Relaxed structures: Pbam Ru5Si3(100) on Fm-3m Na2Se(111)

2 cells of Ru5Si3(100) on 4 of Na2Se(111), with [001] along [1-21]; the film is strained by +2.7% and −2.5% in the plane and +0.3% along its normal. The learned potential PET-MAD placed the film on the substrate, for up to three pairs of terminations. DFT then relaxed up to 6 Å on each side of the interface, with the rest of the substrate held and the rest of the film rigid, and the same atoms of each slab alone.

The interface (40 Na, 50 Ru, 20 Se and 30 Si atoms), relaxed in r2SCAN+rVV10:
140
Lattice="0 8.2494 0 -9.5255 0 0 0 0 44.8" pbc="T T F"
Na -7.14 1.377 6.909
Na -2.377 1.377 6.909
Na -9.521 5.501 6.909
Na -4.758 5.501 6.909
Se -9.519 2.751 7.781
Se -4.756 2.751 7.781
Se -7.138 6.876 7.781
Se -2.375 6.876 7.781
Na -9.516 0.006 8.803
Na -4.753 0.006 8.803
Na -7.134 4.131 8.803
Na -2.372 4.131 8.803
Na -4.768 2.747 10.729
Na -0.005 2.747 10.729
Na -7.149 6.872 10.729
Na -2.387 6.872 10.729
Se -4.763 0 11.704
Se 0 0 11.704
Se -7.144 4.125 11.704
Se -2.381 4.125 11.704
Na -7.144 1.375 12.676
Na -2.381 1.375 12.676
Na -4.763 5.5 12.676
Na 0 5.5 12.676
Na -4.763 0 14.621
Na 0 0 14.621
Na -7.144 4.125 14.621
Na -2.381 4.125 14.621
Se -7.144 1.375 15.593
Se -2.381 1.375 15.593
Se -4.763 5.5 15.593
Se 0 5.5 15.593
Na -4.763 2.75 16.565
Na 0 2.75 16.565
Na -7.144 6.875 16.565
Na -2.381 6.875 16.565
Na -7.144 1.375 18.51
Na -2.381 1.375 18.51
Na -4.763 5.5 18.51
Na 0 5.5 18.51
Se -4.763 2.75 19.482
Se 0 2.75 19.482
Se -7.144 6.875 19.482
Se -2.381 6.875 19.482
Na -7.154 4.145 20.322
Na -4.752 8.225 20.435
Na -2.339 4.162 20.456
Na -0.054 8.214 20.497
Na -4.801 2.785 22.274
Na -9.461 2.819 22.352
Na -7.09 6.85 22.488
Na -2.587 6.791 22.757
Se -7.086 4.135 23.086
Se -0.197 0.011 23.396
Se -2.216 4.128 23.403
Se -4.918 0.037 23.716
Na -2.447 1.482 23.868
Na -7.382 1.544 24.198
Na -9.273 5.672 24.294
Na -4.85 4.192 24.874
Ru -1.434 3.882 25.935
Ru -4.531 6.872 25.933
Ru -4.531 1.183 26
Ru -1.364 8.062 26.006
Si -8.613 3.864 26.441
Si -8.547 8.038 26.426
Si -2.39 1.844 26.841
Si -2.411 6.01 26.756
Ru -7 5.971 26.902
Ru -7.011 1.905 26.978
Ru -0.061 1.869 27.548
Ru -0.066 5.962 27.517
Si -5.834 3.927 27.622
Si -5.843 8.057 27.588
Ru -3.367 3.921 27.743
Ru -3.297 8.056 27.916
Ru -4.79 5.988 28.523
Ru -4.796 1.866 28.571
Si -1.006 3.929 28.628
Si -1.014 8.033 28.617
Ru -8.103 3.933 28.732
Ru -8.096 8.046 28.713
Ru -2.185 1.904 29.403
Ru -2.194 5.941 29.389
Si -6.927 5.987 29.429
Si -6.934 1.871 29.464
Ru -9.137 1.857 30.223
Si -3.41 3.932 30.189
Ru -9.136 5.995 30.216
Ru -5.856 3.935 30.267
Ru -5.867 8.05 30.273
Si -3.394 8.061 30.283
Ru -1.1 3.92 31.119
Ru -1.108 8.042 31.107
Ru -4.332 1.882 31.178
Ru -4.332 6.007 31.178
Si -8.209 3.93 31.33
Si -8.209 8.054 31.33
Ru -6.934 1.856 32.009
Si -2.171 1.859 32.012
Ru -6.934 5.981 32.009
Si -2.171 5.984 32.012
Si -5.665 3.909 32.693
Si -5.665 8.034 32.693
Ru -0.012 1.832 32.842
Ru -0.012 5.956 32.842
Ru -3.225 3.918 32.888
Ru -3.225 8.042 32.888
Ru -8.027 3.909 33.711
Ru -8.027 8.033 33.711
Ru -4.751 1.847 33.798
Si -0.932 3.9 33.796
Ru -4.751 5.971 33.798
Si -0.932 8.025 33.796
Si -6.928 1.845 34.561
Ru -2.171 1.847 34.622
Si -6.928 5.969 34.561
Ru -2.171 5.971 34.622
Ru -5.867 3.908 35.326
Ru -5.867 8.033 35.326
Si -3.428 3.908 35.378
Si -3.428 8.032 35.378
Ru -9.025 1.846 35.467
Ru -9.025 5.97 35.467
Ru -0.895 3.91 36.181
Ru -0.895 8.035 36.181
Ru -4.408 1.844 36.444
Ru -4.408 5.968 36.444
Si -2.105 1.845 37.05
Si -2.105 5.97 37.05
Ru -6.918 1.85 37.086
Ru -6.918 5.975 37.086
Si -8.269 3.909 37.232
Si -8.269 8.034 37.232
Si -5.407 3.906 37.62
Si -5.407 8.03 37.62
Ru -2.999 3.908 37.838
Ru -2.999 8.033 37.838
Ru -0.009 1.85 37.979
Ru -0.009 5.975 37.979

The strained slab of Pbam Ru5Si3(100) alone (50 Ru and 30 Si atoms), relaxed in r2SCAN+rVV10:
80
Lattice="0 8.2494 0 -9.5255 0 0 0 0 25.6" pbc="T T F"
Ru -4.511 2.644 6.815
Ru -4.512 5.177 6.811
Ru -1.465 3.916 6.862
Si -7.963 8.044 6.893
Si -8.576 3.914 7.155
Ru -0.824 8.03 7.333
Si -2.393 1.9 7.598
Si -2.4 5.927 7.601
Ru -6.973 1.873 7.664
Ru -6.974 5.96 7.664
Si -5.593 8.04 7.863
Ru -9.517 1.93 8.273
Ru -9.517 5.898 8.274
Ru -3.248 8.041 8.316
Si -5.806 3.917 8.426
Ru -3.35 3.912 8.773
Ru -4.808 1.759 9.301
Ru -4.807 6.07 9.299
Ru -8.042 8.041 9.26
Si -1.003 3.911 9.356
Ru -8.05 3.915 9.521
Si -0.84 8.041 9.674
Si -6.94 1.823 10.188
Ru -2.187 1.791 10.167
Si -6.94 6.013 10.187
Ru -2.185 6.032 10.163
Si -3.523 8.044 10.747
Ru -9.137 1.766 10.943
Ru -9.137 6.064 10.943
Ru -5.832 3.921 11.037
Si -3.377 3.929 11.112
Ru -5.924 8.043 11.057
Ru -1.077 3.907 11.836
Ru -4.347 1.872 11.942
Ru -4.347 5.997 11.942
Ru -1.168 8.033 11.991
Si -8.224 3.92 12.094
Si -8.224 8.044 12.094
Ru -6.95 1.846 12.774
Si -2.187 1.849 12.776
Ru -6.95 5.971 12.774
Si -2.187 5.974 12.776
Si -5.681 3.899 13.457
Si -5.681 8.024 13.457
Ru -0.027 1.822 13.607
Ru -0.027 5.947 13.607
Ru -3.241 3.908 13.652
Ru -3.241 8.033 13.652
Ru -8.042 3.899 14.475
Ru -8.042 8.024 14.475
Ru -4.766 1.837 14.562
Si -0.948 3.89 14.56
Ru -4.766 5.962 14.562
Si -0.948 8.015 14.56
Si -6.944 1.835 15.325
Si -6.944 5.959 15.325
Ru -2.187 1.837 15.386
Ru -2.187 5.962 15.386
Ru -5.883 3.898 16.09
Si -3.443 3.898 16.142
Ru -5.883 8.023 16.09
Si -3.443 8.022 16.142
Ru -9.04 1.836 16.231
Ru -9.04 5.96 16.231
Ru -0.911 3.9 16.946
Ru -0.911 8.025 16.946
Ru -4.424 1.834 17.208
Ru -4.424 5.958 17.208
Si -2.12 1.835 17.814
Si -2.12 5.96 17.814
Ru -6.934 1.84 17.85
Ru -6.934 5.965 17.85
Si -8.284 3.899 17.996
Si -8.284 8.024 17.996
Si -5.422 3.896 18.384
Si -5.422 8.02 18.384
Ru -3.014 3.898 18.602
Ru -3.014 8.023 18.602
Ru -0.025 1.84 18.743
Ru -0.025 5.965 18.743

The interface (40 Na, 50 Ru, 20 Se and 30 Si atoms), relaxed in r2SCAN+rVV10:
140
Lattice="0 8.2494 0 -9.5255 0 0 0 0 44.8" pbc="T T F"
Na -7.14 1.377 6.918
Na -2.377 1.377 6.918
Na -9.521 5.501 6.918
Na -4.758 5.501 6.918
Se -9.519 2.751 7.789
Se -4.756 2.751 7.789
Se -7.138 6.876 7.789
Se -2.375 6.876 7.789
Na -9.516 0.006 8.811
Na -4.753 0.006 8.811
Na -7.134 4.131 8.811
Na -2.372 4.131 8.811
Na -4.768 2.747 10.737
Na -0.005 2.747 10.737
Na -7.149 6.872 10.737
Na -2.387 6.872 10.737
Se -4.763 0 11.712
Se 0 0 11.712
Se -7.144 4.125 11.712
Se -2.381 4.125 11.712
Na -7.144 1.375 12.685
Na -2.381 1.375 12.685
Na -4.763 5.5 12.685
Na 0 5.5 12.685
Na -4.763 0 14.629
Na 0 0 14.629
Na -7.144 4.125 14.629
Na -2.381 4.125 14.629
Se -7.144 1.375 15.601
Se -2.381 1.375 15.601
Se -4.763 5.5 15.601
Se 0 5.5 15.601
Na -4.763 2.75 16.573
Na 0 2.75 16.573
Na -7.144 6.875 16.573
Na -2.381 6.875 16.573
Na -7.144 1.375 18.518
Na -2.381 1.375 18.518
Na -4.763 5.5 18.518
Na 0 5.5 18.518
Se -4.763 2.75 19.49
Se 0 2.75 19.49
Se -7.144 6.875 19.49
Se -2.381 6.875 19.49
Na -0.005 8.233 20.248
Na -4.776 0.023 20.462
Na -7.1 4.058 20.465
Na -2.432 4.195 20.518
Na -0.077 2.743 22.317
Na -7.157 6.741 22.391
Na -2.434 7.022 22.587
Na -4.614 2.662 22.744
Se -9.477 8.163 22.952
Se -7.132 3.926 23.394
Se -2.429 4.316 23.539
Se -4.822 8.217 23.721
Na -7.323 1.214 24.024
Na -9.517 5.519 24.27
Na -5.056 5.417 24.354
Na -1.206 1.418 24.837
Ru -3.8 1.025 25.82
Ru -2.793 5.247 25.943
Ru -6.279 3.221 26.018
Ru -6.01 7.559 26.087
Si -8.493 7.479 26.159
Si -8.893 3.258 26.303
Ru -1.356 7.199 26.808
Si -4.091 3.211 26.879
Ru -7.8 5.341 26.871
Ru -7.753 1.258 26.978
Si -3.774 7.273 27.1
Ru -1.685 3.203 27.176
Ru -5.166 5.311 27.706
Si -0.391 1.183 27.826
Ru -5.232 1.237 27.897
Si -0.398 5.238 27.864
Ru -2.638 0.958 28.394
Si -6.448 7.374 28.45
Si -6.397 3.257 28.479
Ru -2.617 5.407 28.563
Ru -8.853 3.238 28.698
Ru -8.878 7.37 28.652
Ru -4.001 3.24 29.363
Ru -7.326 5.306 29.475
Ru -4.193 7.348 29.509
Ru -7.376 1.149 29.559
Si -1.648 3.232 29.662
Si -1.694 7.362 29.674
Ru -0.471 1.174 30.335
Si -5.168 5.235 30.316
Si -5.186 1.218 30.371
Ru -0.428 5.298 30.352
Si -8.682 3.246 31.119
Si -8.67 7.369 31.07
Ru -3.016 1.19 31.16
Ru -6.229 3.229 31.206
Ru -3.016 5.315 31.16
Ru -6.229 7.354 31.206
Ru -7.78 1.188 32.119
Ru -1.461 3.231 32.076
Ru -7.78 5.312 32.119
Ru -1.461 7.355 32.076
Si -3.903 3.24 32.272
Si -3.903 7.364 32.272
Ru -5.177 1.17 32.949
Ru -5.177 5.294 32.949
Si -0.414 1.169 32.953
Si -0.414 5.293 32.953
Si -6.422 3.233 33.645
Si -6.422 7.358 33.645
Ru -2.591 1.169 33.778
Ru -8.836 3.236 33.755
Ru -2.591 5.293 33.778
Ru -8.836 7.36 33.755
Ru -7.319 1.17 34.741
Ru -7.319 5.295 34.741
Ru -4.165 3.233 34.754
Si -1.674 3.233 34.773
Ru -4.165 7.358 34.754
Si -1.674 7.357 34.773
Ru -0.401 1.174 35.418
Ru -0.401 5.298 35.418
Si -5.12 1.17 35.516
Si -5.12 5.295 35.516
Si -8.644 3.232 36.126
Si -8.644 7.357 36.126
Ru -2.909 1.175 36.432
Ru -2.909 5.3 36.432
Ru -6.314 3.23 36.542
Ru -6.314 7.355 36.542
Ru -1.308 3.239 37.167
Ru -1.308 7.364 37.167
Ru -7.829 1.165 37.305
Si -3.894 3.238 37.319
Ru -7.829 5.29 37.305
Si -3.894 7.362 37.319
Ru -5.297 1.17 37.848
Ru -5.297 5.294 37.848
Si -0.595 1.177 37.923
Si -0.595 5.302 37.923

The strained slab of Pbam Ru5Si3(100) alone (50 Ru and 30 Si atoms), relaxed in r2SCAN+rVV10:
80
Lattice="0 8.2494 0 -9.5255 0 0 0 0 25.6" pbc="T T F"
Ru -3.107 1.178 6.906
Si -8.985 3.231 6.949
Ru -3.107 5.282 6.906
Si -8.997 7.357 6.958
Ru -6.411 3.236 7.055
Ru -6.417 7.361 7.058
Ru -7.759 1.171 7.702
Ru -7.761 5.296 7.702
Si -4.15 3.231 7.786
Si -4.149 7.356 7.774
Ru -1.68 3.238 7.851
Ru -1.688 7.362 7.884
Si -0.416 1.166 8.557
Si -0.416 5.298 8.558
Ru -5.186 1.17 8.676
Ru -5.186 5.296 8.676
Ru -2.618 1.191 9.392
Ru -8.898 3.231 9.419
Si -6.427 3.232 9.394
Ru -2.618 5.289 9.392
Ru -8.89 7.356 9.425
Si -6.42 7.357 9.398
Ru -7.362 1.172 10.334
Ru -4.099 3.238 10.267
Ru -7.362 5.292 10.334
Ru -4.085 7.363 10.259
Si -1.654 3.235 10.465
Si -1.652 7.359 10.463
Si -5.188 1.167 11.199
Ru -0.442 1.165 11.163
Si -5.188 5.3 11.199
Ru -0.442 5.293 11.163
Si -8.67 3.242 11.877
Si -8.671 7.367 11.882
Ru -3.011 1.19 11.99
Ru -6.224 3.228 12.036
Ru -3.011 5.314 11.99
Ru -6.224 7.353 12.036
Ru -7.775 1.187 12.949
Ru -1.456 3.23 12.906
Ru -7.775 5.312 12.949
Ru -1.456 7.355 12.906
Si -3.898 3.239 13.102
Si -3.898 7.364 13.102
Ru -5.172 1.169 13.779
Si -0.409 1.168 13.783
Ru -5.172 5.294 13.779
Si -0.409 5.293 13.783
Si -6.417 3.233 14.475
Si -6.417 7.357 14.475
Ru -2.587 1.168 14.608
Ru -8.832 3.235 14.585
Ru -2.587 5.293 14.608
Ru -8.832 7.36 14.585
Ru -7.314 1.17 15.571
Ru -4.16 3.232 15.584
Si -1.669 3.232 15.602
Ru -7.314 5.294 15.571
Ru -4.16 7.357 15.584
Si -1.669 7.357 15.602
Ru -0.397 1.173 16.248
Ru -0.397 5.298 16.248
Si -5.115 1.169 16.346
Si -5.115 5.294 16.346
Si -8.639 3.232 16.955
Si -8.639 7.356 16.955
Ru -2.904 1.175 17.262
Ru -2.904 5.299 17.262
Ru -6.309 3.23 17.372
Ru -6.309 7.354 17.372
Ru -1.303 3.238 17.997
Ru -1.303 7.363 17.997
Ru -7.825 1.164 18.134
Si -3.89 3.237 18.149
Ru -7.825 5.289 18.134
Si -3.89 7.362 18.149
Ru -5.292 1.169 18.677
Ru -5.292 5.294 18.677
Si -0.59 1.177 18.753
Si -0.59 5.301 18.753

The interface (40 Na, 50 Ru, 20 Se and 30 Si atoms), relaxed in r2SCAN+rVV10:
140
Lattice="0 8.2494 0 -9.5255 0 0 0 0 44.8" pbc="T T F"
Na -7.14 1.377 6.918
Na -2.377 1.377 6.918
Na -9.521 5.501 6.918
Na -4.758 5.501 6.918
Se -9.519 2.751 7.79
Se -4.756 2.751 7.79
Se -7.138 6.876 7.79
Se -2.375 6.876 7.79
Na -9.516 0.006 8.812
Na -4.753 0.006 8.812
Na -7.134 4.131 8.812
Na -2.372 4.131 8.812
Na -4.768 2.747 10.738
Na -0.005 2.747 10.738
Na -7.149 6.872 10.738
Na -2.387 6.872 10.738
Se -4.763 0 11.713
Se 0 0 11.713
Se -7.144 4.125 11.713
Se -2.381 4.125 11.713
Na -7.144 1.375 12.685
Na -2.381 1.375 12.685
Na -4.763 5.5 12.685
Na 0 5.5 12.685
Na -4.763 0 14.629
Na 0 0 14.629
Na -7.144 4.125 14.629
Na -2.381 4.125 14.629
Se -7.144 1.375 15.602
Se -2.381 1.375 15.602
Se -4.763 5.5 15.602
Se 0 5.5 15.602
Na -4.763 2.75 16.574
Na 0 2.75 16.574
Na -7.144 6.875 16.574
Na -2.381 6.875 16.574
Na -7.144 1.375 18.518
Na -2.381 1.375 18.518
Na -4.763 5.5 18.518
Na 0 5.5 18.518
Se -4.763 2.75 19.491
Se 0 2.75 19.491
Se -7.144 6.875 19.491
Se -2.381 6.875 19.491
Na -7.132 4.115 20.35
Na -4.773 0.015 20.411
Na -2.376 4.122 20.423
Na -0.012 8.24 20.465
Na -7.096 6.898 22.368
Na -0.027 2.704 22.491
Na -4.698 2.76 22.461
Na -2.459 6.924 22.52
Se -7.052 4.122 23.093
Se -4.827 0.047 23.274
Se -0.121 8.235 23.39
Na -9.341 5.509 23.825
Se -2.303 4.081 23.961
Na -7.243 1.47 24.239
Na -4.762 5.607 24.261
Na -2.58 1.388 24.64
Ru -0.514 7.828 25.97
Ru -0.674 3.751 26.065
Si -5.665 3.487 26.2
Si -5.448 8.03 26.157
Ru -3.304 3.842 26.563
Si -8.882 5.747 26.59
Si -9.091 1.694 26.726
Ru -3.152 7.706 26.738
Ru -6.012 5.764 26.841
Ru -6.664 1.578 27.073
Si -4.177 1.663 27.631
Ru -7.841 3.881 27.584
Ru -1.558 5.759 27.636
Ru -7.78 7.569 27.6
Ru -1.805 1.599 27.747
Si -3.909 5.732 27.971
Si -0.498 7.851 28.448
Si -0.511 3.634 28.51
Ru -5.267 3.641 28.58
Ru -5.251 7.875 28.6
Ru -8.905 1.619 29.217
Si -6.572 5.749 29.19
Ru -2.723 3.782 29.263
Ru -2.7 7.718 29.307
Si -6.466 1.622 29.45
Ru -9.077 5.748 29.369
Ru -4.105 1.633 30.167
Ru -7.456 3.747 30.249
Si -1.709 1.625 30.327
Ru -4.268 5.75 30.298
Ru -7.453 7.742 30.255
Si -1.802 5.741 30.426
Si -5.289 3.643 31.137
Ru -0.523 3.63 31.073
Si -5.285 7.85 31.131
Ru -0.516 7.864 31.071
Si -8.763 1.627 31.761
Si -8.763 5.752 31.761
Ru -3.109 3.705 31.911
Ru -3.109 7.83 31.911
Ru -6.323 1.619 31.956
Ru -6.323 5.744 31.956
Ru -1.555 1.621 32.826
Ru -1.555 5.745 32.826
Ru -7.874 3.702 32.87
Ru -7.874 7.827 32.87
Si -3.997 1.63 33.023
Si -3.997 5.754 33.023
Ru -5.278 3.688 33.687
Si -0.511 3.688 33.683
Ru -5.278 7.813 33.687
Si -0.511 7.812 33.683
Si -6.514 1.627 34.403
Si -6.514 5.752 34.403
Ru -2.687 3.688 34.519
Ru -2.687 7.812 34.519
Ru -8.938 1.629 34.565
Ru -8.938 5.753 34.565
Ru -4.232 1.625 35.41
Ru -4.232 5.75 35.41
Si -1.745 1.626 35.505
Ru -7.421 3.69 35.471
Si -1.745 5.751 35.505
Ru -7.421 7.814 35.471
Ru -0.509 3.69 36.218
Ru -0.509 7.815 36.218
Si -5.248 3.69 36.316
Si -5.248 7.814 36.316
Si -8.88 1.63 37.021
Si -8.88 5.754 37.021
Ru -6.436 1.628 37.073
Ru -3.048 3.689 37.119
Ru -6.436 5.752 37.073
Ru -3.048 7.813 37.119
Ru -1.577 1.623 37.822
Ru -1.577 5.748 37.822
Si -4.135 1.628 37.874
Si -4.135 5.753 37.874
Ru -7.968 3.689 37.957
Ru -7.968 7.814 37.957

The strained slab of Pbam Ru5Si3(100) alone (50 Ru and 30 Si atoms), relaxed in r2SCAN+rVV10:
80
Lattice="0 8.2494 0 -9.5255 0 0 0 0 25.6" pbc="T T F"
Ru -0.692 3.638 6.827
Ru -0.694 7.851 6.827
Si -5.553 3.433 6.919
Si -5.553 8.059 6.919
Si -9.017 5.746 7.043
Ru -3.205 3.748 7.444
Ru -5.779 5.746 7.447
Ru -3.205 7.743 7.443
Si -9.101 1.619 7.451
Ru -6.734 1.621 7.822
Ru -7.788 4.073 8.231
Ru -7.789 7.418 8.234
Si -4.2 1.621 8.366
Ru -1.526 5.744 8.4
Ru -1.816 1.62 8.555
Si -3.847 5.745 8.701
Si -0.483 3.634 9.21
Si -0.484 7.852 9.211
Ru -5.281 3.627 9.332
Ru -5.282 7.866 9.332
Si -6.598 5.744 9.797
Ru -8.904 1.617 9.958
Ru -2.721 3.777 10.024
Ru -2.723 7.71 10.023
Ru -9.088 5.741 10.132
Si -6.481 1.62 10.17
Ru -4.135 1.622 10.899
Ru -7.463 3.772 10.971
Ru -4.309 5.745 11.015
Ru -7.462 7.712 10.97
Si -1.743 1.616 11.091
Si -1.846 5.744 11.168
Ru -0.529 3.616 11.8
Ru -0.529 7.862 11.8
Si -5.304 3.638 11.875
Si -5.303 7.845 11.875
Si -8.775 1.621 12.497
Si -8.775 5.746 12.497
Ru -3.122 3.699 12.646
Ru -3.122 7.823 12.646
Ru -6.335 1.613 12.692
Ru -6.335 5.737 12.692
Ru -1.567 1.614 13.562
Ru -7.886 3.696 13.605
Ru -1.567 5.739 13.562
Ru -7.886 7.821 13.605
Si -4.009 1.623 13.758
Si -4.009 5.748 13.758
Ru -5.29 3.682 14.422
Si -0.523 3.681 14.419
Ru -5.29 7.807 14.422
Si -0.523 7.806 14.419
Si -6.526 1.621 15.139
Si -6.526 5.746 15.139
Ru -8.95 1.623 15.301
Ru -2.699 3.681 15.255
Ru -8.95 5.747 15.301
Ru -2.699 7.806 15.255
Ru -4.245 1.619 16.146
Ru -4.245 5.744 16.146
Si -1.757 1.62 16.241
Ru -7.434 3.683 16.207
Si -1.757 5.744 16.241
Ru -7.434 7.808 16.207
Ru -0.521 3.684 16.954
Ru -0.521 7.809 16.954
Si -5.26 3.684 17.052
Si -5.26 7.808 17.052
Si -8.892 1.623 17.757
Ru -6.448 1.621 17.809
Si -8.892 5.748 17.757
Ru -6.448 5.746 17.809
Ru -3.06 3.682 17.855
Ru -3.06 7.807 17.855
Si -4.147 1.622 18.61
Ru -1.589 1.617 18.558
Si -4.147 5.746 18.61
Ru -1.589 5.742 18.558
Ru -7.98 3.683 18.693
Ru -7.98 7.808 18.693
